Relaxed surfaces of Sr3Ga3N5 (P-1)

Miller indices refer to the conventional cell with roughly a = 5.9 Å, b = 7.2 Å, c = 8.7 Å, alpha = 108.3°, beta = 103.8°, gamma = 95.3°. A slab's termination, or an adsorbate's site, needn't be the most stable one. Unless it was free, the lattice is the bulk crystal's, which may come from another functional.

A (10-1) slab (12 Ga, 20 N and 12 Sr atoms), relaxed in r2SCAN:
44
Lattice="7.2119 0 0 -3.2798 8.6955 0 0 0 25.6551" pbc="T T F"
Sr 3.044 7.048 7.835
N 4.641 1.21 8.175
Ga 3.601 2.736 8.257
N 4.03 4.609 8.578
Sr -0.656 3.868 8.669
N 1.012 6.032 8.988
Sr -0.402 8.281 8.966
N 1.892 2.751 9.149
N -3.02 8.621 9.356
Ga 2.262 4.637 9.502
Ga 5.73 0.824 9.746
Ga 0.919 1.57 10.384
N -0.836 2.41 10.766
Ga 1.048 6.518 10.938
N 1.411 8.468 11.055
Sr 4.236 6.903 11.229
Sr 3.841 2.819 11.313
N 2.311 5.071 11.459
N -0.619 6.585 11.918
N 1.832 1.175 12.05
Ga -0.141 8.469 12.303
Sr -0.092 4.121 12.573
Sr 6.214 0.774 13.082
Ga 2.983 5.122 13.352
N 4.291 3.721 13.606
N 3.461 7.006 13.737
N 0.532 8.52 14.196
Sr 2.281 2.077 14.342
Sr -1.393 6.688 14.426
N 1.432 5.123 14.6
Ga 1.795 7.073 14.717
N -0.254 2.486 14.889
Ga 5.203 3.325 15.271
Ga 0.393 4.072 15.909
Ga 3.861 0.259 16.153
N -1.349 4.97 16.299
N 4.23 2.145 16.506
Sr 3.245 5.31 16.689
N 1.831 7.56 16.667
Sr 6.778 1.028 16.986
N 2.092 0.286 17.077
Ga 2.521 2.159 17.398
N 1.481 3.686 17.48
Sr -0.201 6.543 17.82

A (111) slab (24 Ga, 40 N and 24 Sr atoms), relaxed in r2SCAN:
88
Lattice="9.7496 0 0 3.2315 11.153 0 0 0 27.8866" pbc="T T F"
Sr 1.372 1.142 7.871
Sr 9.439 4.635 8.353
N 1.885 3.403 8.604
Sr 12.124 9.194 8.722
Ga 8.279 10.718 8.681
N 3.66 0.856 8.875
Ga 3.638 2.76 8.874
Ga 8.706 7.485 8.914
N 10.092 10.93 8.942
N 10.483 7.079 9.047
N 7.616 8.975 9.217
Sr 2.92 5.754 9.394
N 7.424 6.058 9.441
N 4.336 7.845 9.536
N 0.128 0.256 9.801
Ga 8.028 1.082 9.8
N 8.228 3.004 9.767
N 4.852 3.872 9.76
Ga 6.181 7.486 9.856
Ga 6.77 4.22 10.06
Sr 5.665 10.295 10.52
Sr 0.976 2.656 10.967
Sr 9.946 9.352 11.045
Sr 5.287 1.48 11.201
Ga 4.016 7.75 11.483
Ga 4.54 4.339 11.656
Ga 12.601 10.949 11.735
N 7.57 0.541 11.796
N 6.013 7.968 11.838
Sr 8.409 6.121 11.904
N 6.403 4.361 12.104
N 3.437 5.881 12.134
N 2.77 9.058 12.172
N 3.344 2.952 12.516
N 7.257 10.955 12.557
N 10.117 4.481 12.721
N 0.832 0.841 12.86
Sr 8.144 2.755 12.874
Ga 7.24 9.06 12.966
Ga 2.257 4.466 13.111
N 9.084 8.313 13.065
Ga 2.787 1.128 13.216
Sr 11.421 7.294 13.641
Sr 5.688 6.236 13.793
Sr 10.129 10.666 14.094
Sr 4.395 9.608 14.245
Ga 9.799 4.621 14.671
Ga 0.579 1.283 14.775
N 6.733 8.589 14.822
Ga 8.577 7.843 14.92
Sr 4.441 2.994 15.012
N 2.004 4.908 15.027
N 2.468 1.269 15.166
N 8.56 5.947 15.329
N 9.241 2.797 15.371
N 3.297 7.844 15.715
N 6.182 1.388 15.782
N 12.38 11.021 15.753
N 9.803 8.934 16.048
Sr 7.407 10.782 15.983
N 5.015 5.208 16.091
Ga 8.045 1.41 16.23
Ga 3.216 5.953 16.151
Ga 11.801 9.152 16.404
Sr 7.298 4.269 16.685
Sr 5.871 7.55 16.842
Sr 1.86 3.093 16.92
Sr 10.152 6.607 17.366
Ga 5.816 1.529 17.827
Ga 9.635 9.417 18.03
N 7.733 1.878 18.126
N 4.357 2.745 18.119
Ga 4.557 4.667 18.086
N 2.708 5.493 18.085
N 11.48 9.057 18.35
N 8.393 10.844 18.446
Sr 12.896 11.148 18.492
N 8.201 7.927 18.67
N 5.334 9.823 18.839
N 5.725 5.972 18.945
Ga 8.947 2.989 19.013
N 8.926 4.893 19.012
Ga 7.111 9.418 18.972
Ga 7.537 6.184 19.206
Sr 3.693 7.708 19.164
N 0.95 2.346 19.283
Sr 3.146 1.114 19.533
Sr 1.464 4.607 20.015

A (100) slab (12 Ga, 20 N and 12 Sr atoms), relaxed in r2SCAN:
44
Lattice="7.2119 0 0 -2.7351 8.2421 0 0 0 25.4507" pbc="T T F"
N 2.764 2.786 7.733
Sr 0.267 1.288 7.919
Sr 0.217 7.024 8.229
Ga 1.633 3.973 8.528
N 4.844 0.49 8.594
Sr 4.668 4.463 8.553
N 4.877 7.017 8.568
N -0.171 3.735 9.031
Ga 3.493 1.709 9.167
Ga 3.079 7.277 9.345
N 1.984 5.605 9.507
N 1.868 0.921 10.139
Ga -1.797 7.478 10.456
Ga 0.373 4.846 10.624
N 3.996 2.819 10.805
Sr 6.341 2.054 10.918
N 3.634 7.714 11.241
N -0.765 6.146 11.367
Ga 2.299 2.24 11.525
Sr 3.473 5.156 11.796
Sr 1.085 7.938 11.767
N 1.029 3.619 12.07
N 2.359 1.321 13.38
Sr -0.433 5.245 13.683
Sr 4.391 8.026 13.655
Ga 1.088 2.7 13.925
N 1.418 7.036 14.084
N 4.23 5.468 14.209
Sr 4.258 2.886 14.533
N -0.609 2.122 14.646
Ga 3.015 0.094 14.827
Ga 2.45 5.705 14.995
N 1.519 4.02 15.312
N -1.332 7.578 15.943
Ga 4.785 5.906 16.105
Ga -0.105 3.232 16.284
N 3.558 1.206 16.419
Sr 5.932 0.478 16.898
Ga 1.754 0.968 16.923
N -1.457 4.45 16.856
N 2.988 6.166 16.883
Sr 0.435 6.159 17.221
Sr 3.121 3.652 17.532
N 0.623 2.154 17.717

A (-121) slab (24 Ga, 40 N and 24 Sr atoms), relaxed in r2SCAN:
88
Lattice="9.2934 0 0 -2.4199 13.084 0 0 0 25.8669" pbc="T T F"
Sr 1.034 11.986 7.692
Ga 5.338 7.377 8.045
N 7.145 7.929 8.098
Ga -1.748 9.733 8.088
Sr 7.548 0.51 8.433
N 6.549 11.339 8.36
N 3.792 8.256 8.515
Ga 3.513 4.695 8.594
N 5.243 5.469 8.63
Sr 1.112 2.761 8.655
N 7.674 3.009 8.697
N 1.737 5.236 8.789
Sr 8.01 5.661 8.768
Sr 1.382 7.971 8.901
N -0.071 10.232 8.98
N 2.093 0.418 9.217
N 4.047 2.93 9.228
N 2.838 12.727 9.186
Ga 5.889 3.619 9.347
Sr 4.477 10.394 9.399
Ga -1.292 11.836 9.549
Ga 3.87 1.058 9.724
Ga 8.027 2.779 10.63
Ga 1.195 5.09 10.708
Sr 4.102 6.912 10.652
N -0.052 6.681 10.912
Ga 3.561 13.066 11.019
N 7.774 0.784 11.091
N 0.511 3.33 11.143
Sr -1.523 8.873 11.122
N 6.452 3.78 11.254
Sr 1.236 11.189 11.294
N -1.636 11.48 11.431
N 4.354 0.781 11.686
Sr 1.297 1.048 11.768
N 2.131 8.898 11.944
N 4.108 11.371 11.91
Sr 3.979 3.475 11.996
N 5.456 8.358 12.007
Ga 5.9 12.151 12.043
N 2.514 5.602 12.07
Ga 1.298 7.186 12.296
Ga 3.898 9.495 12.463
Sr 7.589 5.569 12.56
Sr 6.795 2.122 13.307
Ga -1.228 11.28 13.404
Ga 3.792 0.505 13.571
N 2.577 2.089 13.797
Ga 6.064 8.624 13.824
Sr 1.112 4.216 13.87
N 0.539 11.877 13.923
N 6.508 12.417 13.86
N -1.437 9.404 13.957
Sr 3.793 6.643 14.099
N 0.736 6.91 14.181
N 4.307 9.295 14.436
N 7.932 3.911 14.613
Sr 1.434 9.586 14.573
N 4.579 4.361 14.724
Sr 4.194 11.902 14.745
N 6.61 6.907 14.775
Ga -0.89 7.709 14.848
N 5.143 1.01 14.955
Sr 0.989 0.779 15.215
Ga 3.896 2.601 15.159
Ga 6.356 4.912 15.237
Ga 1.221 6.633 16.142
Ga 3.962 8.939 16.317
Ga 8.495 4.072 16.52
Sr -1.807 10.381 16.468
N 1.043 4.761 16.639
N 2.997 7.273 16.649
N -0.168 8.048 16.681
N 2.742 10.543 16.886
Sr 1.288 12.804 16.966
Sr 6.374 2.03 17.099
N 3.353 2.455 17.078
N -0.153 2.222 17.237
N 6.71 4.682 17.17
Sr 3.978 4.93 17.212
Ga 1.578 2.996 17.273
Sr 6.836 7.181 17.434
N -1.122 12.519 17.352
N 5.415 9.436 17.507
Ga 9.046 0.314 17.822
Ga 4.419 11.042 17.779
N 4.819 12.846 17.769
Sr 1.637 8.789 18.174

A (1-20) slab (24 Ga, 40 N and 24 Sr atoms), relaxed in r2SCAN:
88
Lattice="8.684 0 0 -3.6222 12.3055 0 0 0 27.9961" pbc="T T F"
Sr -1.557 9.395 7.595
Sr 2.087 1.763 7.853
N 3.733 3.693 8.274
Sr 4.721 6.154 8.398
N 4.928 8.839 8.499
N -2.322 11.732 8.538
Ga 4.879 2.365 8.76
Ga 4.788 10.692 8.756
Ga -0.828 3.604 9.038
N 7.006 5.236 8.991
N 4.089 0.663 9.393
N 6.592 2.128 9.48
N -0.142 9.488 9.525
N 0.897 3.082 9.572
Sr 2.443 8.827 9.595
Ga 2.5 4.207 9.747
Ga -0.739 11.446 9.675
N 2.441 6.205 9.812
N 3.483 11.192 10.024
Ga 5.845 0.367 10.214
Sr -0.047 6.57 10.214
Sr 0.081 0.923 10.647
Sr 5.754 4.292 11.004
Sr 5.837 9.052 11.081
Ga 0.02 9.657 11.464
N 3.316 3.974 11.589
Ga 3.199 5.983 11.601
N -1.074 11.253 11.649
N 4.938 6.835 11.86
Sr 3.475 1.48 12.04
Ga 3.185 10.891 12.031
N 5.894 0.324 12.171
N 1.803 9.422 12.222
N -0.825 8.031 12.385
Sr 0.993 3.927 12.828
N 7.237 4.712 12.862
Ga 6.564 6.586 12.873
N 0.984 1.281 13.085
N 4.735 10.468 13.079
Ga -2.356 11.586 13.125
N 2.027 6.28 13.151
Ga 0.929 7.87 13.21
Sr 7.239 1.53 13.926
Sr 3.866 8.202 13.869
Sr 4.343 4.585 14.127
Sr 0.971 11.258 14.07
Ga -1.404 4.918 14.786
N 6.183 6.507 14.845
Ga 1.881 1.202 14.871
N 3.475 2.32 14.917
N -1.459 11.507 14.912
Ga 1.646 6.201 15.123
N 0.972 8.075 15.134
Sr -1.467 8.86 15.168
N 0.351 4.757 15.611
N 5.938 0.158 15.825
N 6.406 3.366 15.774
Ga 5.024 1.897 15.965
Sr 4.734 11.307 15.956
N 3.271 5.952 16.136
N 0.6 1.535 16.347
Ga 5.01 6.805 16.395
N 4.894 8.813 16.408
Ga -0.495 3.131 16.532
Sr 2.373 3.736 16.915
Sr 2.456 8.495 16.993
Sr -0.555 11.865 17.349
Ga 5.987 0.115 17.782
Sr -0.428 6.218 17.782
N 4.726 1.596 17.972
N 5.769 6.583 18.184
Ga 5.71 8.581 18.249
Ga 0.264 1.341 18.321
Sr 5.767 3.961 18.401
N -1.371 9.706 18.424
N -0.333 3.3 18.471
N 1.617 10.66 18.516
N 4.121 12.125 18.603
N 1.203 7.551 19.006
Ga 0.354 9.184 18.958
Ga 3.422 2.096 19.24
Ga 3.33 10.423 19.236
N 1.848 1.056 19.458
N 3.282 3.948 19.497
Sr 3.489 6.634 19.599
N 4.476 9.094 19.722
Sr -2.562 11.025 20.143
Sr 1.083 3.392 20.401

A (02-3) slab (30 Ga, 50 N and 30 Sr atoms), relaxed in r2SCAN:
110
Lattice="5.9319 0 0 0.1398 22.2753 0 0 0 27.5901" pbc="T T F"
Sr 3.785 11.927 7.818
N 1.812 13.488 7.927
Ga 0.415 14.723 8.096
Ga 2.041 17.947 8.249
N 5.071 3.999 8.443
Sr 4.117 6.429 8.36
Sr 2.71 21.076 8.418
Sr 4.972 1.49 8.461
Ga 1.11 9.328 8.481
N 0.824 16.495 8.543
N 0.893 19.406 8.475
N 2.92 9.653 8.634
N 1.441 1.094 8.908
N 3.739 17.818 8.935
Sr 1.623 3.637 8.959
N 5.909 10.815 9.044
N 5.855 7.979 9.053
Ga 5.613 18.006 9.121
Ga 0.833 12.537 9.346
N 5.16 13.821 9.342
Sr 3.096 15.169 9.424
Ga 4.567 9.398 9.644
Ga 4.7 4.103 10.296
N 4.181 22.055 10.266
Ga 2.514 1.088 10.506
Sr 0.318 20.655 10.65
N 3.522 5.68 10.748
Ga 3.524 18.054 10.868
N 3.412 2.761 11.042
N 1.942 12.703 10.952
Sr 0.082 6.756 11.219
Sr 1.722 10.074 11.164
Sr 0.247 15.492 11.203
N 5.519 18.104 11.172
N 0.5 4.145 11.38
Sr 4.423 12.231 11.426
N 4.154 9.567 11.528
Ga 2.495 4.336 11.748
N 2.5 16.624 11.696
N 2.551 19.51 11.739
Ga 3.396 21.273 11.923
N 1.716 0.227 12.103
Sr 5.471 1.459 12.062
Ga 1.292 18.072 12.345
Ga 1.452 12.766 12.811
Sr 3.192 7.167 12.911
N 0.967 8.402 12.954
Ga 5.294 9.632 13.066
Ga 0.261 4.334 13.307
N 0.234 14.265 13.371
N 4.726 21.328 13.364
N 0.18 11.372 13.481
Sr 4.34 18.645 13.605
N 2.264 4.533 13.688
Sr 2.688 1.893 13.767
Sr 2.721 15.329 13.823
N 3.145 12.689 13.903
Sr 1.209 20.852 13.985
N 5.23 5.85 14.109
N 5.175 2.957 14.219
N 0.824 18.169 14.226
Ga 5.149 12.888 14.283
Ga 0.115 7.589 14.524
N 4.442 8.82 14.636
Sr 2.218 10.055 14.679
Ga 3.957 4.456 14.779
Ga 4.257 21.425 15.245
Sr 5.87 15.763 15.528
N 3.694 16.995 15.487
Ga 2.153 18.225 15.667
Ga 2.915 12.886 15.842
N 2.91 0.598 15.894
N 2.998 19.987 15.851
N 1.256 7.655 16.062
Sr 0.986 4.991 16.164
N 4.91 13.077 16.21
Sr 5.163 1.73 16.387
Sr 3.687 7.148 16.426
Sr 5.328 10.466 16.371
N 5.962 21.393 16.418
N 1.997 14.461 16.548
N 3.467 4.519 16.638
Ga 2.026 21.444 16.722
N 1.888 11.542 16.842
Sr 5.232 18.842 16.941
Ga 2.896 16.134 17.084
Ga 0.71 13.118 17.294
N 1.369 17.443 17.325
Ga 0.842 7.824 17.946
Sr 2.313 2.053 18.166
N 0.249 3.401 18.248
Ga 4.576 4.685 18.244
N 5.432 6.407 18.546
N 5.486 9.243 18.537
Ga 5.868 21.491 18.469
Sr 3.786 13.585 18.632
N 3.968 16.128 18.682
N 1.81 21.68 18.655
N 4.585 0.727 19.047
N 2.489 7.569 18.956
Ga 4.3 7.894 19.109
N 0.338 13.223 19.147
Sr 0.437 15.732 19.129
N 4.656 20.091 19.115
Sr 1.293 10.793 19.23
Sr 2.839 18.421 19.172
Ga 3.508 21.55 19.341
Ga 4.994 2.499 19.495
N 3.598 3.734 19.663
Sr 1.625 5.294 19.772

A (11-1) slab (18 Ga, 30 N and 18 Sr atoms), relaxed in r2SCAN:
66
Lattice="9.2934 0 0 -4.2657 8.3533 0 0 0 28.2124" pbc="T T F"
N -0.221 6.516 7.577
Sr 5.542 7 7.87
Ga 1.479 5.749 7.983
N 3.262 6.066 8.197
Ga -1.055 5.012 8.261
N 0.57 4.026 8.657
Ga 1.119 2.265 8.79
N 6.527 4.628 8.89
Sr 4.114 3.935 9.053
N -0.02 0.804 9.185
Sr -0.264 8.26 9.241
N 2.598 2.023 10.007
Sr 7.697 2.637 10.27
Sr 3.432 7.294 10.412
Ga 6.383 5.414 10.723
N -2.257 7.275 10.667
Ga 1.22 0.663 10.767
N 1.02 6.895 10.934
Sr 1.221 4.305 11.32
N 4.582 5.011 11.338
Ga -0.712 6.626 11.703
N -1.338 4.804 11.845
N 6.382 1.471 12.015
Sr 3.816 2.164 12.348
N 0.496 1.261 12.441
Ga 1.442 8.053 12.455
Ga 3.802 5.535 13.046
Ga 7.994 0.924 13.094
N 3.134 7.381 13.253
N -0.352 7.845 13.3
Sr -2.969 7.297 13.522
Sr 6.576 3.645 13.553
N 2.44 4.195 13.563
N 5.007 5.37 14.65
Sr 1.124 2.269 14.69
Sr 0.872 5.92 14.659
N 7.8 1.72 14.913
N 4.313 2.184 14.96
Ga 3.719 0.288 15.118
Ga 3.646 4.03 15.167
Ga 6.005 1.512 15.758
N -2.342 8.305 15.772
Sr 3.632 7.402 15.864
N 1.066 8.094 16.197
N -0.508 4.761 16.367
Ga -1.134 2.939 16.509
N 2.866 4.554 16.875
Sr 6.227 5.26 16.893
N 6.427 2.67 17.279
Ga 1.2 0.549 17.445
N 0.411 2.291 17.545
Ga 1.065 4.152 17.489
Sr 4.015 2.271 17.801
Sr -0.25 6.928 17.942
N 4.849 7.542 18.205
N 2.44 0.407 19.028
Sr 7.711 1.306 18.971
Sr 3.334 5.63 19.16
N 0.92 4.938 19.322
Ga -2.964 7.3 19.422
N -2.416 5.539 19.556
N 4.185 3.499 20.015
Ga -0.791 4.553 19.951
Ga 5.969 3.816 20.229
Sr 1.905 2.566 20.343
N 7.669 3.05 20.635

A (01-2) slab (18 Ga, 30 N and 18 Sr atoms), relaxed in r2SCAN with the first 25 atoms held:
66
Lattice="5.9319 0 0 -2.5649 13.9004 0 0 0 27.3934" pbc="T T F"
Sr -1.548 12.027 11.516
Sr 2.747 1.344 11.835
Ga 0.224 3.876 11.788
Sr 3.116 6.658 12.065
N 2.235 3.936 12.226
N 0.954 7.957 12.211
N 5.139 2.361 12.439
Ga -0.625 9.14 12.556
N -0.71 5.224 12.862
Ga 1.457 12.259 12.874
Ga 3.952 3.734 13.301
N 0.188 10.769 13.313
Ga 0.103 6.853 13.62
N 0.27 13.632 13.737
N 3.174 12.057 13.95
N -1.476 8.036 13.965
Sr 2.293 9.334 14.111
Sr 5.227 0.748 14.341
Ga -0.746 12.117 14.387
Sr 1.026 3.966 14.659
N 3.46 3.498 15.144
N 1.288 6.591 15.12
Sr 3.721 6.123 15.605
Sr -0.48 9.34 15.923
Ga 2.929 11.872 15.877
Sr 3.46 7.32 7.636
Sr -2.243 12.32 7.862
Ga 0.976 9.651 7.972
N 2.827 9.736 8.197
N 1.744 13.807 8.168
N -0.244 8.225 8.26
Ga 2.934 1.107 8.571
N -0.091 11.032 8.787
Ga 4.668 4.18 9.084
Ga -1.388 9.588 9.222
N 3.435 2.747 9.322
Ga 0.772 12.659 9.439
N 3.52 5.647 9.548
N 1.753 0.017 9.66
N 0.444 4.069 9.854
Sr 5.597 1.269 10.021
Ga 2.36 4.143 10.189
Sr -0.016 6.693 10.244
Sr 1.701 9.914 10.773
N 1.927 12.511 10.993
N 4.117 9.376 11.057
N 0.31 2.151 16.235
Sr 2.429 0.796 16.271
N -0.992 11.897 16.271
N 1.907 10.326 16.509
Ga 4.659 3.277 16.711
N 2.028 13.281 16.823
Ga 0.869 6.397 17.052
N -0.47 4.935 17.408
Ga 0.79 11.795 17.351
Ga 5.485 0.978 17.667
N -0.414 7.73 17.842
N 3.859 2.102 18.049
N 2.536 6.053 17.999
Sr 1.619 3.449 18.34
Ga 4.356 6.287 18.288
Sr -1.977 12.05 18.725
Sr 1.409 9.115 18.769
N 0.963 0.567 18.877
N 0.504 11.547 19.191
Sr 3.224 0.231 19.633

A (-111) slab (18 Ga, 30 N and 18 Sr atoms), relaxed in r2SCAN:
66
Lattice="8.9074 0 0 -0.0654 9.2932 0 0 0 27.0689" pbc="T T F"
Sr 5.948 1.555 7.716
N 5.906 7.438 7.705
Sr 1.003 3.517 8.114
N 5.646 3.934 8.256
Ga 5.246 5.762 8.261
Sr 8.223 7.588 8.266
N 7.966 2.093 9.026
N 1.354 9.004 8.999
Ga 2.941 0.786 9.23
N 8.759 5.28 9.323
Ga 7.233 3.887 9.368
Ga 5.294 7.986 9.463
N 4.716 0.52 9.642
Ga 0.484 1.147 9.925
N 2.127 2.398 9.94
N 4.253 6.326 9.863
Sr 1.945 6.975 10.312
Sr 4.21 3.814 10.562
N 6.971 7.795 10.733
Ga 7.797 6.013 10.903
Sr 6.501 1.179 11.273
N 6.843 4.354 11.285
N 0.198 0.805 11.81
Sr 0.526 3.663 11.753
Ga 8.263 8.336 12.209
N 0.174 6.564 12.311
Sr 5.037 6.675 12.274
Sr 2.77 0.978 12.382
N 4.922 2.444 12.845
N 2.511 4.541 13.014
Ga 6.492 3.711 13.122
N 3.043 7.876 13.186
Ga 1.852 6.308 13.341
Ga 8.676 1.213 13.728
Ga 4.035 3.811 13.947
N 7.419 8.939 13.883
N 8.017 2.981 14.055
N 5.606 5.078 14.224
Sr 7.758 6.544 14.686
Sr 5.491 0.847 14.794
N 1.446 0.958 14.758
Ga 2.2 8.479 14.86
Sr 1.094 3.859 15.315
N 1.423 6.717 15.259
N 3.685 3.167 15.784
Sr 4.027 6.342 15.796
Ga 2.731 1.509 16.166
N 3.492 9.02 16.336
Sr 6.318 3.707 16.507
Sr 8.583 0.546 16.757
N 8.4 5.123 17.129
Ga 1.136 6.375 17.144
N 6.275 1.196 17.206
N 5.812 7.002 17.427
Ga 5.168 8.829 17.606
N 1.769 2.242 17.746
Ga 3.295 3.635 17.701
Ga 7.587 6.736 17.839
N 2.562 5.429 18.043
N 0.201 7.811 18.07
Ga 5.282 1.759 18.808
N 4.882 3.588 18.813
Sr 2.239 9.227 18.803
Sr 0.618 4.005 18.955
N 4.622 0.084 19.364
Sr 4.58 5.967 19.353

A (010) slab (12 Ga, 20 N and 12 Sr atoms), relaxed in r2SCAN:
44
Lattice="5.9319 0 0 2.0425 8.4404 0 0 0 29.2255" pbc="T T F"
N 3.784 0.928 8.189
Sr 5.582 7.046 8.252
Sr 0.295 0.696 8.79
Ga 3.303 2.348 9.208
N 1.998 6.694 9.251
N 4.036 3.972 9.818
Ga 3.38 5.728 10.279
Sr 6.521 4.195 10.364
N 1.861 1.766 10.511
N 5.046 6.798 10.767
Ga 7.079 7.128 10.978
Ga 2.814 0.207 11.38
N 4.847 0.525 11.628
N 2.118 5.736 11.935
Ga 0.593 1.576 12.064
Sr 3.629 2.971 12.278
N 6.052 3.282 12.829
N 1.849 0.44 13.09
Ga 1.284 4.714 13.394
Sr 4.226 6.29 13.436
Sr 7.392 8.072 14.081
N 2.865 4.128 14.484
N 6.35 5.861 14.741
Sr 1.822 1.917 15.144
Sr 4.988 3.699 15.789
Ga 1.999 5.275 15.831
N 5.324 1.109 16.136
N 3.163 6.707 16.397
Sr 5.585 7.018 16.948
Ga 2.69 8.413 17.162
N 1.165 4.253 17.291
N 2.325 1.024 17.597
Ga 4.359 1.341 17.846
Ga 2.136 2.861 18.247
N 4.169 3.191 18.459
N 7.353 8.223 18.714
Ga 5.834 4.261 18.947
Sr 2.694 5.794 18.861
N 5.179 6.017 19.408
N 1.285 3.295 19.975
Ga 5.912 7.641 20.018
Sr 0.946 0.853 20.435
N 3.388 0.62 21.037
Sr 3.633 2.943 20.973

A (1-11) slab (18 Ga, 30 N and 18 Sr atoms), relaxed in r2SCAN:
66
Lattice="8.9074 0 0 1.8235 9.2005 0 0 0 28.2093" pbc="T T F"
N 2.069 3.586 7.647
Sr 3.765 5.709 7.922
Ga 3.505 2.682 8.431
Sr 0.783 1.172 8.641
N 3.272 7.985 8.571
Sr 5.778 0.235 9.307
Ga 1.395 4.177 9.282
N 4.87 3.594 9.351
N 3.242 1.166 9.587
Ga 4.793 8.374 9.728
N 6.4 7.412 9.857
Ga 2.323 7.607 10.219
N 2.062 5.626 10.346
N 9.675 8.719 10.457
N 9.451 3.173 10.609
Ga 4.307 2.372 10.799
Sr 8.331 6.34 10.761
Sr 4.776 5.506 11.101
N 3.808 7.991 11.496
N 5.592 1.274 11.842
Ga 1.734 4.261 11.857
Sr 1.536 1.206 12.022
Sr 7.468 3.128 12.136
Ga 7.224 0.096 12.173
N 3.374 3.174 12.293
N 6.739 5.505 12.662
Sr 6.042 8.138 12.723
Ga 4.714 2.025 13.42
Sr 2.363 7.149 13.399
N 8.412 1.055 13.491
N 9.868 4.879 13.474
N 8.567 7.886 13.512
Ga 8.307 5.956 13.831
Ga 5.868 5.127 14.379
N 3.94 0.827 14.718
N 5.608 3.196 14.697
N 4.307 6.204 14.735
Sr 2.905 3.934 14.811
Ga 9.461 9.058 14.789
Sr 8.133 2.945 15.486
N 7.436 5.578 15.547
N 1.893 7.909 15.916
Ga 5.128 1.786 16.036
Sr 6.707 7.955 16.073
Sr 1.908 0.677 16.187
N 6.759 0.608 16.368
Ga 3.534 6.821 16.353
N 1.46 3.091 16.713
Sr 9.399 5.577 17.109
Sr 5.844 4.743 17.448
Ga 9.868 8.71 17.41
N 4.724 7.909 17.6
N 4.5 2.364 17.752
N 3.206 5.457 17.863
Ga 2.944 3.476 17.99
N 7.774 3.671 18.353
Ga 9.382 2.708 18.481
N 0.202 0.717 18.622
Sr 6.574 1.647 18.903
Ga 3.873 6.906 18.928
N 9.305 7.488 18.858
Sr 2.661 0.71 19.569
N 1.996 3.098 19.639
Ga 1.762 8.401 19.779
Sr 1.503 5.374 20.287
N 3.199 7.497 20.562

A (11-3) slab (24 Ga, 40 N and 24 Sr atoms), relaxed in r2SCAN:
88
Lattice="9.7496 0 0 -3.0668 12.4555 0 0 0 26.3399" pbc="T T F"
Sr 4.282 1.544 7.955
N 1.269 6.259 8.098
Ga -0.513 5.553 8.165
Ga 1.793 4.425 8.378
Sr 6.796 10.998 8.497
N -0.004 3.754 8.571
N -0.548 12.136 8.645
N 6.567 2.441 8.728
Sr -0.168 8.651 8.717
Ga 7.06 0.598 8.8
N 4.318 9.49 9.019
N 3.243 3.579 9.181
N 8.039 6.471 9.178
Sr 3.332 7.162 9.18
N 8.869 0.648 9.281
Ga 8.417 2.637 9.451
Sr 6.033 4.742 9.548
N 2.624 12.173 9.687
Sr 1.438 1.522 9.939
Ga 0.691 11.671 9.979
Ga 3.017 10.31 10.142
N 1.153 9.75 10.412
Ga 5.345 8.997 10.511
N 7.253 9.392 10.468
Ga 7.479 7.435 10.767
Sr 0.193 5.303 10.927
N 5.537 7.065 10.951
Ga 3.094 4.105 11.139
Sr 5.59 1.766 11.332
N 8.276 3.18 11.328
N 2.584 6.019 11.494
Sr 5.23 12.193 11.59
N 3.335 0.151 11.77
N 4.904 4.139 11.886
N 4.09 9.874 11.948
Sr -0.793 10.171 12.067
N 1.805 3.082 12.214
Ga 4.425 6.073 12.212
N -1.118 6.95 12.259
Sr 1.923 8.336 12.354
Ga -0.145 2.695 12.667
Ga 2.13 1.256 12.935
N 0.239 0.784 13.042
Sr 7.197 4.857 12.953
N 6.279 0.257 13.298
Sr 6.004 8.64 13.387
Ga 1.322 12.241 13.405
Ga 3.596 10.801 13.673
Sr 1.528 5.161 13.986
N 4.569 6.546 14.081
Ga -0.974 7.423 14.128
N 1.646 10.415 14.126
Sr 4.245 3.326 14.273
N -0.639 3.622 14.392
N -1.452 9.357 14.454
N 3.183 0.89 14.57
Sr 7.971 1.303 14.749
N 0.868 7.478 14.846
N 4.925 10.316 15.012
Sr -2.139 11.731 15.008
Ga 0.358 9.391 15.201
N 7.664 6.432 15.389
Sr 3.258 8.193 15.413
Ga 5.722 6.061 15.573
Ga 7.856 4.5 15.829
N 2.298 3.746 15.928
N 5.948 4.104 15.872
Ga 0.434 3.186 16.197
Ga 2.76 1.826 16.361
Sr 2.013 11.974 16.401
N 0.827 1.324 16.653
Sr 7.168 8.754 16.792
Ga 4.784 10.86 16.889
N 7.398 0.393 17.059
Sr 0.119 6.335 17.16
N 5.162 7.025 17.162
N 0.208 9.918 17.159
N -0.867 4.006 17.321
Ga 9.208 0.443 17.54
Sr 3.619 4.845 17.623
N 6.634 11.056 17.612
N 4 1.361 17.695
Sr 6.405 2.499 17.843
N 3.456 9.743 17.769
Ga 1.658 9.072 17.962
N 2.183 7.237 18.242
Ga 3.964 7.944 18.175
Sr -0.83 11.952 18.384
